Relaxed structures from a DFT study of a Ga dangling bond (backed by three As) near the interface of HfO2 on GaAs(110)

They can include metastable forms and reference structures, such as a clean host or a free molecule. Learned potentials proposed many of the starting structures, and made any amorphous part.

A reaction's end (As48Ga48H5Hf39O78, charge +1), relaxed in r2SCAN:
218
Lattice="11.3358 0 0 0 12.0234 0 -0.0142 0.5917 27.5038" pbc="T T T"
Ga 8.217 2.267 0.119
As 6.885 4.36 0.269
As 1.173 0.065 0.351
As 1.272 4.061 0.426
Ga 8.677 10.365 0.483
Ga 2.673 2.02 0.636
Ga 8.488 6.153 0.614
As 7.322 8.311 0.64
Ga 2.646 10.153 0.599
As 1.275 8.076 0.72
Ga 2.611 6.031 0.819
Ga 5.846 0.166 2.194
As 9.796 2.18 2.21
As 4.302 2.111 2.44
Ga 5.654 4.183 2.406
As 4.298 10.237 2.383
Ga 11.293 0.208 2.453
Ga 11.274 4.101 2.482
As 4.304 6.204 2.511
Ga 5.689 8.235 2.504
As 9.918 6.146 2.561
As 9.918 10.231 2.569
Ga 11.234 8.197 2.708
Ga 8.493 2.158 4.319
As 1.412 0.206 4.44
As 7.06 0.169 4.354
As 7.056 4.146 4.423
As 1.446 4.155 4.415
Ga 2.851 10.236 4.419
Ga 2.892 2.158 4.467
Ga 2.841 6.185 4.503
Ga 8.448 6.155 4.514
As 7.075 8.19 4.506
Ga 8.465 10.212 4.524
As 1.45 8.205 4.558
As 9.911 2.181 6.346
Ga 5.67 0.173 6.381
Ga 0.009 4.174 6.409
As 4.237 10.208 6.44
Ga 0 0.188 6.468
As 4.256 2.167 6.485
Ga 5.663 4.171 6.454
As 4.26 6.182 6.497
As 9.919 6.179 6.468
Ga -0.003 8.192 6.537
Ga 5.65 8.203 6.491
As 9.927 10.198 6.494
Ga 8.498 2.184 8.364
As 1.442 4.188 8.391
As 7.101 12.186 8.369
Ga 2.826 2.167 8.484
As 7.076 4.181 8.453
Ga 2.848 6.191 8.511
Ga 8.494 6.188 8.468
As 1.431 8.184 8.515
As 7.08 8.204 8.48
Ga 2.817 10.214 8.457
Ga 8.527 10.189 8.51
As 1.393 12.205 8.498
As 9.961 2.206 10.34
Ga 5.662 12.193 10.345
Ga 0.048 4.201 10.376
Ga 5.617 4.179 10.446
As 4.229 2.158 10.49
As 4.251 6.21 10.531
As 9.919 6.176 10.457
Ga 0.039 8.146 10.535
Ga 5.635 8.237 10.465
As 4.19 10.22 10.473
As 9.982 10.163 10.516
Ga 0.006 12.211 10.549
As 7.265 12.188 12.211
Ga 8.482 2.28 12.256
As 1.51 4.173 12.34
As 7.021 4.198 12.44
Ga 8.374 6.22 12.363
As 7.013 8.234 12.466
Ga 8.557 10.126 12.503
Ga 2.731 10.214 12.498
Ga 2.899 2.137 12.59
As 1.449 8.12 12.568
As 1.36 12.236 12.639
Ga 2.958 6.147 12.656
Ga 5.66 12.11 13.932
As 10.004 2.331 14.211
Ga 11.308 4.491 14.154
As 9.667 6.246 14.408
Ga 11.174 8.201 14.411
As 4.144 10.236 14.419
Ga 5.686 4.17 14.521
Ga 5.642 8.258 14.521
As 4.333 2.075 14.578
Ga 11.125 12.224 14.62
As 9.787 10.195 14.685
As 4.29 6.193 14.763
H 8.946 2.377 15.293
O 1.143 5.036 15.44
O 6.486 11.686 15.593
H 6.586 8.485 15.744
O 7.026 4.143 15.952
O 0.413 8.022 16.311
O 0.094 0.729 16.513
Hf 4.382 11.942 16.612
Hf 8.337 5.627 16.724
Hf 1.578 6.263 16.806
O 8.675 7.909 17.212
O 9.084 3.834 17.297
Hf 10.252 9.078 17.318
O 6.544 6.323 17.431
Hf 7.246 11.625 17.373
O 3.1 1.202 17.479
O 5.875 1.212 17.462
O 2.74 10.767 17.481
Hf 10.406 2.34 17.621
Hf 6.949 2.879 17.6
O 3.248 7.51 17.637
O 8.552 1.321 17.682
O 2.913 4.929 17.687
O 5.388 10.531 17.788
O 8.988 10.666 17.813
O 5.121 3.794 17.88
Hf 4.649 5.972 17.991
O 0.27 5.556 18.06
Hf 1.311 12.21 18.056
O 1.098 2.483 18.2
Hf 3.224 3.041 18.365
Hf 3.716 9.318 18.476
O 8.731 5.964 18.74
O 0.069 10.448 18.684
Hf 7.443 7.59 18.925
O 10.828 0.963 19.132
O 10.642 7.96 19.055
O 5.298 7.794 19.236
O 7.271 11.811 19.488
O 7.199 3.238 19.643
Hf 10.558 5.951 19.632
Hf 9.349 11.707 19.586
O 10.446 3.492 19.68
O 2.162 9.091 19.866
O 7.715 9.289 19.898
O 1.944 0.69 19.993
O 4.356 2.155 20.045
O 2.271 3.768 20.041
O 4.927 5.265 19.97
O 4.206 10.398 20.223
Hf 0.739 2.43 20.424
Hf 0.172 9.179 20.368
Hf 6.292 10.498 20.63
O 7.267 6.831 20.829
Hf 8.808 3.408 20.927
Hf 5.562 3.486 20.897
O 8.951 1.267 20.968
O 0.681 6.395 21.046
O 10.14 10.625 21.096
Hf 3.509 0.6 21.236
O 9.43 5.3 21.233
Hf 5.275 6.829 21.252
Hf 2.28 5.188 21.533
O 3.3 7.087 21.452
O 5.438 12.112 21.618
O 10.053 8.042 21.687
Hf 3.129 9.185 21.741
O 5.296 8.849 21.888
O 0.184 1.292 22.095
O 0.943 3.695 22.131
O 7.244 4.341 22.117
O 4.134 4.295 22.212
O 1.147 8.932 22.236
O 7.549 10.866 22.341
O 2.904 1.886 22.601
Hf 8.199 6.266 22.578
O 3.059 11.082 22.571
O 5.941 2.33 22.674
Hf 9.203 9.577 22.74
Hf 9.673 0.885 22.848
O 9.357 2.993 22.854
Hf 0.215 7.254 23.053
O 5.874 6.508 23.179
O 7.749 8.272 23.347
O 1.811 5.895 23.374
Hf 6.28 12.271 23.402
O 10.024 6.035 23.62
Hf 0.955 2.384 23.737
O 10.04 11.141 23.805
Hf 4.303 3.048 23.855
Hf 5.812 8.656 23.918
O 7.929 1.15 24.037
Hf 7.639 3.196 24.006
O 3.532 8.858 23.959
O 10.267 8.591 24.182
O 5.555 10.612 24.315
O 4.605 0.974 24.474
O 7.829 5.334 24.49
O 10.728 1.447 24.603
Hf 3.436 11.391 24.555
O 1.729 12.442 24.686
O 3.989 5.001 24.779
O 0.265 4.202 24.883
O 2.499 3.082 24.99
O 5.934 3.526 24.987
Hf 5.823 5.681 25.179
O 0.901 7.263 25.168
Hf 2.046 5.341 25.294
O 0.954 9.869 25.334
Hf 9.87 5.073 25.375
Hf 11.298 11.662 25.404
O 5.667 7.61 25.559
Hf 2.556 8.577 25.689
O 8.848 3.376 25.779
H 2.852 2.716 25.898
Hf 10.722 8.568 26.092
O 3.413 10.346 26.326
O 3.114 6.785 26.428
O 9.748 6.766 26.56
O 10.002 10.419 26.599
H 3.634 2.503 26.854
H 6.396 8.891 26.956
As 7.032 0.705 27.487

A reaction's end (As48Ga48H5Hf39O78, charge +1), relaxed in r2SCAN:
218
Lattice="11.3358 0 0 0 12.0234 0 -0.0142 0.5917 27.5038" pbc="T T T"
Ga 8.217 2.27 0.093
As 1.219 0.055 0.328
As 6.891 4.365 0.273
As 1.238 4.112 0.446
Ga 8.702 10.36 0.466
Ga 8.496 6.157 0.608
As 7.333 8.314 0.634
Ga 2.686 10.125 0.586
As 1.278 8.087 0.719
Ga 2.63 6.055 0.812
Ga 2.472 2.074 0.858
Ga 5.864 0.149 2.183
As 9.797 2.181 2.206
As 4.322 2.122 2.429
Ga 5.671 4.214 2.406
As 4.311 10.235 2.386
Ga 11.308 0.222 2.455
Ga 11.247 4.113 2.526
As 4.309 6.219 2.515
Ga 5.71 8.24 2.502
As 9.915 6.164 2.566
As 9.94 10.238 2.556
Ga 11.255 8.202 2.709
Ga 8.501 2.159 4.321
As 1.422 0.211 4.444
As 7.063 0.177 4.351
As 7.064 4.148 4.425
As 1.452 4.166 4.427
Ga 2.863 10.238 4.421
Ga 2.894 2.168 4.477
Ga 2.85 6.197 4.509
Ga 8.452 6.163 4.522
As 7.089 8.202 4.507
Ga 8.481 10.225 4.516
As 1.458 8.213 4.566
As 9.915 2.186 6.348
Ga 5.677 0.174 6.383
Ga 0.013 4.179 6.421
As 4.242 10.213 6.442
Ga 0.005 0.194 6.475
As 4.268 2.173 6.484
Ga 5.672 4.178 6.457
As 4.27 6.189 6.499
As 9.924 6.183 6.472
Ga 0.002 8.198 6.542
Ga 5.66 8.211 6.493
As 9.932 10.205 6.492
Ga 8.503 2.187 8.368
As 1.449 4.192 8.395
As 7.106 12.189 8.369
As 1.399 0.184 8.499
Ga 2.83 2.169 8.485
As 7.082 4.184 8.455
Ga 2.855 6.196 8.514
Ga 8.498 6.192 8.473
As 1.435 8.188 8.518
As 7.086 8.208 8.481
Ga 2.822 10.216 8.461
Ga 8.533 10.192 8.511
As 9.966 2.207 10.34
Ga 5.665 12.194 10.348
Ga 0.052 4.203 10.38
Ga 5.62 4.182 10.449
As 4.233 2.159 10.488
As 4.255 6.212 10.531
As 9.923 6.177 10.459
Ga 0.043 8.147 10.54
Ga 5.639 8.239 10.467
As 4.193 10.222 10.475
As 9.987 10.164 10.514
Ga 0.009 12.213 10.554
As 7.269 12.189 12.209
Ga 8.485 2.281 12.258
As 1.515 4.173 12.338
As 7.023 4.198 12.44
Ga 8.376 6.219 12.365
As 7.017 8.234 12.465
Ga 8.56 10.127 12.504
Ga 2.731 10.215 12.502
Ga 2.901 2.136 12.59
As 1.452 8.119 12.571
As 1.36 12.236 12.642
Ga 2.961 6.147 12.66
Ga 5.664 12.109 13.933
As 10.005 2.334 14.207
Ga 11.313 4.492 14.154
As 9.668 6.244 14.408
Ga 11.174 8.198 14.414
As 4.15 10.235 14.416
Ga 5.688 4.167 14.525
Ga 5.643 8.255 14.52
As 4.336 2.072 14.572
Ga 11.12 12.228 14.627
As 9.787 10.195 14.681
As 4.294 6.19 14.759
H 8.951 2.389 15.292
O 1.151 5.043 15.433
O 6.49 11.689 15.59
H 6.591 8.485 15.738
O 7.027 4.137 15.95
O 0.41 8.021 16.309
O 0.088 0.731 16.512
Hf 4.378 11.942 16.614
Hf 8.334 5.623 16.727
Hf 1.573 6.26 16.813
O 8.671 7.905 17.208
O 9.075 3.831 17.304
Hf 10.25 9.075 17.32
O 6.538 6.315 17.428
Hf 7.244 11.625 17.373
O 3.094 1.202 17.473
O 5.867 1.208 17.463
O 2.74 10.765 17.476
Hf 10.403 2.343 17.635
Hf 6.937 2.878 17.609
O 3.246 7.503 17.628
O 8.545 1.321 17.687
O 2.9 4.928 17.701
O 5.386 10.525 17.779
O 8.987 10.666 17.811
O 5.106 3.794 17.858
O 0.252 5.546 18.05
Hf 4.644 5.958 17.999
Hf 1.306 12.207 18.055
O 1.093 2.48 18.201
Hf 3.218 3.036 18.374
Hf 3.713 9.311 18.467
O 8.727 5.964 18.739
O 0.074 10.438 18.673
Hf 7.436 7.586 18.92
O 10.64 7.953 19.049
O 10.823 0.955 19.134
O 5.289 7.779 19.233
O 7.264 11.811 19.487
O 7.175 3.234 19.65
Hf 10.556 5.946 19.634
Hf 9.339 11.709 19.589
O 10.437 3.481 19.679
O 2.16 9.078 19.857
O 7.706 9.288 19.887
O 1.939 0.685 19.988
O 4.351 2.15 20.042
O 2.263 3.76 20.048
O 4.919 5.245 19.977
O 4.204 10.387 20.214
Hf 0.733 2.422 20.438
Hf 0.171 9.171 20.362
Hf 6.285 10.494 20.629
O 7.263 6.831 20.822
Hf 8.792 3.404 20.922
Hf 5.545 3.467 20.941
O 8.948 1.266 20.974
O 0.677 6.388 21.048
O 10.137 10.613 21.082
Hf 3.503 0.592 21.234
O 9.42 5.294 21.227
Hf 5.27 6.817 21.245
Hf 2.278 5.172 21.547
O 3.297 7.077 21.453
O 5.434 12.11 21.614
O 10.048 8.039 21.679
Hf 3.127 9.172 21.729
O 5.294 8.841 21.878
O 0.188 1.289 22.097
O 0.93 3.695 22.135
O 7.228 4.342 22.112
O 4.117 4.28 22.232
O 1.143 8.928 22.23
O 7.537 10.852 22.337
O 2.907 1.869 22.596
Hf 8.194 6.266 22.567
O 3.057 11.066 22.563
O 5.946 2.32 22.699
Hf 9.199 9.58 22.725
Hf 9.686 0.912 22.856
O 9.336 3.002 22.856
Hf 0.212 7.252 23.052
O 5.882 6.51 23.171
O 7.753 8.268 23.341
O 1.801 5.898 23.382
Hf 6.275 12.27 23.401
O 10.012 6.047 23.613
Hf 0.989 2.405 23.766
O 10.047 11.146 23.787
Hf 4.24 3.045 23.923
Hf 5.817 8.655 23.905
O 3.534 8.844 23.947
O 7.926 1.141 24.045
Hf 7.601 3.184 23.99
O 10.258 8.603 24.176
O 5.553 10.604 24.312
O 4.598 0.949 24.483
O 7.826 5.323 24.475
Hf 3.432 11.362 24.546
O 10.738 1.451 24.617
O 1.737 12.427 24.684
O 4.018 5.046 24.768
O 2.48 3.175 24.918
O 0.22 4.21 24.898
O 5.924 3.529 25.011
Hf 5.833 5.691 25.168
O 0.885 7.269 25.171
Hf 2.054 5.248 25.27
O 0.968 9.862 25.329
Hf 9.836 5.076 25.363
Hf 11.3 11.655 25.368
O 5.669 7.621 25.556
Hf 2.559 8.532 25.664
O 8.826 3.372 25.785
Hf 10.733 8.563 26.073
O 3.419 10.309 26.323
O 3.099 6.751 26.436
H 4.041 2.068 26.623
O 9.745 6.766 26.562
O 10.019 10.43 26.594
H 4.548 2.538 26.909
H 6.407 8.885 26.95
As 7.052 0.696 27.486

A reaction's end (As48Ga48H5Hf39O78, charge +1), relaxed in r2SCAN:
218
Lattice="11.3358 0 0 0 12.0234 0 -0.0142 0.5917 27.5038" pbc="T T T"
As 7.072 0.135 0.015
Ga 8.277 2.271 0.153
As 1.26 0.098 0.295
As 6.914 4.372 0.288
As 1.332 4.039 0.416
Ga 2.835 2.041 0.453
Ga 8.707 10.373 0.487
Ga 8.504 6.182 0.63
Ga 2.671 10.144 0.575
As 1.31 8.063 0.705
As 7.335 8.335 0.652
Ga 2.655 6.014 0.78
Ga 5.851 0.19 2.216
As 9.845 2.184 2.212
Ga 0.04 0.225 2.404
As 4.304 2.122 2.423
Ga 5.667 4.177 2.425
As 4.316 10.245 2.373
Ga 11.327 4.103 2.46
As 4.329 6.209 2.496
Ga 5.703 8.246 2.512
As 9.951 6.144 2.559
As 9.975 10.254 2.552
Ga 11.265 8.197 2.692
Ga 8.52 2.161 4.317
As 1.44 0.216 4.43
As 7.09 0.171 4.355
As 1.472 4.161 4.411
As 7.086 4.151 4.424
Ga 2.874 10.244 4.409
Ga 2.921 2.166 4.454
Ga 2.864 6.193 4.489
Ga 8.478 6.159 4.513
As 1.473 8.212 4.55
As 7.11 8.2 4.499
Ga 8.508 10.222 4.508
As 9.934 2.186 6.343
Ga 5.694 0.177 6.379
Ga 0.032 4.181 6.403
As 4.259 10.212 6.432
Ga 0.024 0.193 6.456
As 4.279 2.172 6.477
Ga 5.685 4.174 6.451
As 4.284 6.188 6.486
As 9.942 6.184 6.468
Ga 0.021 8.197 6.53
Ga 5.678 8.21 6.483
As 9.951 10.203 6.489
Ga 8.516 2.189 8.36
As 1.462 4.192 8.387
Ga 2.838 10.217 8.449
As 7.12 12.189 8.368
As 1.413 0.185 8.489
Ga 2.847 2.169 8.476
As 7.093 4.185 8.453
Ga 2.87 6.195 8.502
Ga 8.511 6.192 8.466
As 1.451 8.188 8.511
As 7.098 8.207 8.477
Ga 8.546 10.192 8.503
As 9.977 2.209 10.338
Ga 5.677 12.195 10.343
Ga 0.064 4.205 10.372
Ga 5.631 4.182 10.444
As 4.242 2.16 10.487
As 4.264 6.212 10.529
As 9.933 6.178 10.457
Ga 0.054 8.148 10.53
Ga 5.649 8.239 10.461
As 4.204 10.222 10.469
As 9.997 10.165 10.512
Ga 0.021 12.213 10.54
As 7.277 12.19 12.21
Ga 8.494 2.283 12.254
As 1.521 4.176 12.34
As 7.031 4.199 12.44
Ga 8.385 6.22 12.362
As 7.023 8.235 12.465
Ga 8.567 10.126 12.498
Ga 2.74 10.214 12.492
Ga 2.907 2.138 12.584
As 1.457 8.12 12.57
As 1.369 12.235 12.633
Ga 2.969 6.15 12.658
Ga 5.666 12.11 13.928
As 10.015 2.335 14.21
Ga 11.319 4.496 14.156
As 9.67 6.245 14.414
Ga 11.177 8.2 14.412
As 4.151 10.236 14.414
Ga 5.689 4.17 14.52
Ga 5.651 8.258 14.52
As 4.338 2.073 14.572
Ga 11.127 12.223 14.61
As 9.791 10.194 14.684
As 4.299 6.192 14.768
H 8.959 2.378 15.296
O 1.149 5.046 15.445
O 6.484 11.693 15.593
H 6.595 8.491 15.742
O 7.021 4.141 15.957
O 0.407 8.025 16.319
O 0.081 0.726 16.509
Hf 4.371 11.946 16.605
Hf 8.329 5.625 16.729
Hf 1.564 6.267 16.821
O 8.666 7.906 17.217
O 9.07 3.835 17.306
Hf 10.244 9.075 17.322
O 6.533 6.321 17.438
Hf 7.233 11.626 17.374
O 3.087 1.203 17.473
O 5.859 1.211 17.466
O 2.727 10.765 17.475
Hf 10.394 2.341 17.614
Hf 6.928 2.881 17.61
O 3.239 7.516 17.636
O 8.538 1.321 17.685
O 2.893 4.936 17.713
O 5.374 10.529 17.78
O 8.972 10.66 17.812
O 5.099 3.8 17.863
Hf 4.636 5.967 17.999
Hf 1.299 12.21 18.047
O 0.247 5.556 18.065
O 1.085 2.485 18.193
Hf 3.213 3.039 18.373
Hf 3.705 9.324 18.473
O 8.717 5.964 18.748
O 0.048 10.448 18.69
Hf 7.43 7.588 18.924
O 10.816 0.963 19.125
O 10.634 7.957 19.061
O 5.279 7.782 19.24
O 7.263 11.811 19.489
Hf 10.544 5.948 19.645
Hf 9.343 11.705 19.579
O 7.163 3.237 19.657
O 10.425 3.485 19.674
O 2.15 9.098 19.869
O 7.688 9.288 19.903
O 1.931 0.685 19.979
O 4.35 2.15 20.048
O 2.258 3.754 20.049
O 4.916 5.242 19.991
O 4.197 10.426 20.223
Hf 0.722 2.42 20.421
Hf 0.156 9.176 20.377
Hf 6.287 10.513 20.642
O 7.251 6.826 20.83
Hf 8.787 3.394 20.907
O 8.933 1.262 20.966
Hf 5.528 3.476 20.953
O 0.661 6.38 21.063
O 10.12 10.625 21.101
Hf 3.502 0.564 21.21
O 9.407 5.287 21.241
Hf 5.256 6.83 21.244
O 3.282 7.073 21.446
Hf 2.265 5.167 21.549
O 5.448 12.155 21.626
O 10.043 8.038 21.685
Hf 3.11 9.171 21.741
O 5.282 8.853 21.873
O 0.161 1.28 22.078
O 0.891 3.696 22.112
O 7.229 4.329 22.121
O 4.086 4.251 22.24
O 1.133 8.908 22.243
O 7.526 10.852 22.357
O 2.898 1.851 22.576
Hf 8.161 6.251 22.575
O 3.05 11.063 22.565
Hf 9.191 9.562 22.743
Hf 9.672 0.851 22.841
O 5.941 2.37 22.779
O 9.327 2.976 22.86
Hf 0.195 7.232 23.067
O 5.841 6.515 23.181
O 7.734 8.256 23.345
O 1.807 5.883 23.39
Hf 6.258 12.271 23.426
O 9.957 6.047 23.641
Hf 0.908 2.413 23.74
O 10.035 11.12 23.802
Hf 4.161 2.97 23.907
Hf 5.8 8.672 23.892
O 3.532 8.832 23.941
O 7.925 1.124 24.041
Hf 7.653 3.164 23.974
O 10.255 8.585 24.184
O 5.537 10.606 24.317
O 4.569 0.937 24.492
O 7.737 5.286 24.492
O 10.692 1.433 24.604
Hf 3.386 11.361 24.559
O 1.709 12.445 24.657
O 2.404 3.191 24.832
O 4.084 4.934 24.8
O 0.181 4.229 24.895
O 5.928 3.286 25.209
Hf 5.812 5.754 25.226
O 0.888 7.262 25.17
Hf 2.058 5.227 25.282
O 0.97 9.873 25.315
Hf 9.82 5.085 25.397
Hf 11.303 11.664 25.401
O 5.683 7.647 25.566
Hf 2.554 8.522 25.669
O 8.821 3.365 25.773
H 5.812 2.91 26.098
Hf 10.74 8.57 26.087
O 3.424 10.296 26.311
O 3.159 6.733 26.377
O 9.737 6.788 26.569
O 10.019 10.425 26.602
H 3.888 2.614 26.799
H 6.419 8.932 26.963

A reaction's end (As48Ga48H5Hf39O78, charge +1), relaxed in r2SCAN:
218
Lattice="11.3358 0 0 0 12.0234 0 -0.0142 0.5917 27.5038" pbc="T T T"
Ga 8.218 2.271 0.094
As 1.221 0.056 0.328
As 6.891 4.366 0.273
As 1.243 4.111 0.447
Ga 8.702 10.361 0.466
Ga 8.498 6.157 0.608
As 7.333 8.314 0.632
Ga 2.687 10.126 0.586
As 1.279 8.087 0.719
Ga 2.632 6.056 0.813
Ga 2.478 2.074 0.858
Ga 5.865 0.15 2.184
As 9.798 2.182 2.206
As 4.325 2.124 2.432
Ga 5.673 4.216 2.407
As 4.312 10.236 2.386
Ga 11.31 0.224 2.455
Ga 11.249 4.113 2.525
As 4.311 6.221 2.516
Ga 5.712 8.241 2.502
As 9.917 6.165 2.566
As 9.941 10.24 2.555
Ga 11.256 8.203 2.709
Ga 8.503 2.161 4.321
As 1.424 0.212 4.444
As 7.064 0.178 4.352
As 1.454 4.167 4.427
As 7.066 4.15 4.426
Ga 2.864 10.24 4.421
Ga 2.896 2.169 4.478
Ga 2.852 6.199 4.509
Ga 8.455 6.165 4.522
As 7.091 8.203 4.506
Ga 8.483 10.226 4.516
As 1.459 8.214 4.565
As 9.917 2.188 6.348
Ga 5.679 0.176 6.384
Ga 0.015 4.181 6.422
As 4.244 10.214 6.442
Ga 0.007 0.196 6.475
As 4.27 2.175 6.485
Ga 5.674 4.18 6.458
As 4.271 6.19 6.499
As 9.926 6.185 6.471
Ga 0.004 8.199 6.542
Ga 5.662 8.213 6.493
As 9.934 10.207 6.492
Ga 8.505 2.188 8.368
As 1.451 4.194 8.395
As 7.108 12.191 8.37
As 1.401 0.186 8.499
Ga 2.832 2.171 8.485
As 7.083 4.185 8.456
Ga 2.857 6.198 8.514
Ga 8.5 6.193 8.473
As 1.437 8.189 8.518
As 7.088 8.209 8.481
Ga 2.824 10.217 8.461
Ga 8.535 10.194 8.511
As 9.967 2.208 10.341
Ga 5.667 12.195 10.348
Ga 0.053 4.204 10.38
Ga 5.622 4.183 10.449
As 4.235 2.16 10.488
As 4.256 6.213 10.531
As 9.925 6.179 10.459
Ga 0.045 8.148 10.539
Ga 5.641 8.24 10.467
As 4.195 10.223 10.474
As 9.989 10.166 10.514
Ga 0.011 12.214 10.554
As 7.271 12.189 12.209
Ga 8.487 2.281 12.258
As 1.516 4.174 12.338
As 7.025 4.198 12.44
Ga 8.378 6.219 12.365
As 7.019 8.235 12.465
Ga 8.562 10.127 12.503
Ga 2.733 10.215 12.501
Ga 2.902 2.136 12.59
As 1.453 8.12 12.571
As 1.362 12.236 12.641
Ga 2.963 6.147 12.661
Ga 5.665 12.108 13.932
As 10.009 2.335 14.207
Ga 11.315 4.493 14.153
As 9.67 6.244 14.408
Ga 11.175 8.199 14.414
As 4.151 10.234 14.416
Ga 5.689 4.167 14.525
Ga 5.645 8.255 14.519
As 4.338 2.072 14.571
Ga 11.122 12.227 14.625
As 9.788 10.195 14.681
As 4.296 6.19 14.76
H 8.955 2.388 15.292
O 1.154 5.045 15.431
O 6.49 11.689 15.59
H 6.593 8.485 15.737
O 7.028 4.137 15.949
O 0.411 8.022 16.309
O 0.088 0.73 16.512
Hf 4.378 11.942 16.614
Hf 8.335 5.624 16.727
Hf 1.572 6.261 16.813
O 8.671 7.904 17.207
O 9.075 3.831 17.304
Hf 10.25 9.075 17.32
O 6.538 6.315 17.428
Hf 7.244 11.625 17.373
O 3.093 1.202 17.472
O 5.867 1.208 17.462
O 2.74 10.765 17.476
Hf 10.402 2.342 17.634
Hf 6.937 2.878 17.608
O 3.245 7.503 17.627
O 8.545 1.321 17.685
O 2.899 4.928 17.701
O 5.386 10.525 17.779
O 8.987 10.666 17.81
O 5.106 3.794 17.857
O 0.249 5.545 18.047
Hf 4.644 5.958 17.997
Hf 1.306 12.206 18.055
O 1.092 2.479 18.201
Hf 3.217 3.036 18.373
Hf 3.713 9.311 18.466
O 8.726 5.963 18.74
O 0.074 10.438 18.673
Hf 7.436 7.586 18.919
O 10.64 7.952 19.049
O 10.823 0.954 19.133
O 5.289 7.779 19.232
O 7.264 11.811 19.486
O 7.175 3.233 19.649
Hf 10.556 5.944 19.634
Hf 9.339 11.707 19.589
O 10.436 3.481 19.678
O 2.16 9.077 19.856
O 7.706 9.288 19.885
O 1.939 0.685 19.987
O 4.351 2.15 20.041
O 2.262 3.76 20.048
O 4.919 5.245 19.976
O 4.204 10.386 20.213
Hf 0.732 2.422 20.437
Hf 0.171 9.17 20.361
Hf 6.285 10.494 20.627
O 7.262 6.832 20.822
Hf 8.792 3.403 20.921
Hf 5.545 3.467 20.94
O 8.948 1.265 20.973
O 0.677 6.388 21.047
O 10.137 10.612 21.081
Hf 3.503 0.592 21.233
O 9.421 5.293 21.227
Hf 5.27 6.816 21.245
Hf 2.278 5.172 21.546
O 3.297 7.076 21.453
O 5.434 12.11 21.612
O 10.047 8.038 21.68
Hf 3.127 9.172 21.728
O 5.293 8.841 21.878
O 0.187 1.289 22.096
O 0.929 3.695 22.134
O 7.228 4.342 22.112
O 4.117 4.28 22.232
O 1.143 8.928 22.229
O 7.537 10.851 22.336
O 2.907 1.869 22.595
Hf 8.194 6.266 22.567
O 3.057 11.066 22.562
O 5.946 2.32 22.698
Hf 9.199 9.58 22.725
Hf 9.686 0.912 22.856
O 9.336 3.002 22.856
Hf 0.212 7.251 23.052
O 5.882 6.509 23.171
O 7.752 8.268 23.341
O 1.801 5.898 23.382
Hf 6.275 12.27 23.399
O 10.013 6.046 23.613
Hf 0.988 2.405 23.764
O 10.046 11.146 23.787
Hf 4.239 3.044 23.921
Hf 5.817 8.655 23.904
O 3.534 8.845 23.947
O 7.926 1.141 24.044
Hf 7.601 3.184 23.989
O 10.258 8.602 24.176
O 5.554 10.604 24.311
O 4.597 0.949 24.48
O 7.826 5.323 24.475
Hf 3.431 11.362 24.545
O 10.738 1.451 24.617
O 1.737 12.427 24.683
O 4.018 5.045 24.769
O 2.479 3.175 24.916
O 0.22 4.21 24.899
O 5.923 3.529 25.01
Hf 5.833 5.691 25.167
O 0.886 7.269 25.171
Hf 2.054 5.248 25.27
O 0.968 9.862 25.329
Hf 9.836 5.076 25.362
Hf 11.3 11.655 25.367
O 5.67 7.621 25.555
Hf 2.559 8.532 25.664
O 8.825 3.371 25.785
Hf 10.734 8.563 26.074
O 3.419 10.31 26.322
O 3.1 6.752 26.436
H 4.016 2.084 26.62
O 9.745 6.765 26.562
O 10.02 10.43 26.594
H 4.547 2.531 26.901
H 6.407 8.882 26.948
As 7.052 0.698 27.487
